Relaxed crystal structures

HgGa4Sb4Te (R3m), relaxed in HSE06+D3:
{"group": "R3m", "cell": {"a": 4.31, "c": 53.499}, "sites": [["Hg", "3a", 0, 0, 0], ["Ga", "3a", 0, 0, 0.1961], ["Ga", "3a", 0, 0, 0.3994], ["Ga", "3a", 0, 0, 0.5942], ["Ga", "3a", 0, 0, 0.7977], ["Sb", "3a", 0, 0, 0.0503], ["Sb", "3a", 0, 0, 0.2452], ["Sb", "3a", 0, 0, 0.4485], ["Sb", "3a", 0, 0, 0.8468], ["Te", "3a", 0, 0, 0.6428]]}

HgGa4Sb4Te (Pmn21), relaxed in HSE06+D3:
{"group": "Pmn2_1", "cell": {"a": 4.307, "b": 21.738, "c": 6.121}, "sites": [["Hg", "2a", 0, 0.0618, 0.99], ["Sb", "2a", 0, 0.1602, 0.7243], ["Ga", "2a", 0, 0.2571, -0.0249], ["Sb", "2a", 0, 0.3545, 0.7231], ["Ga", "2a", 0, 0.4521, -0.0247], ["Sb", "2a", 0, 0.5498, 0.7234], ["Ga", "2a", 0, 0.6478, -0.0247], ["Sb", "2a", 0, 0.7454, 0.7212], ["Ga", "2a", 0, 0.8407, -0.016], ["Te", "2a", 0, 0.9465, 0.7801]]}
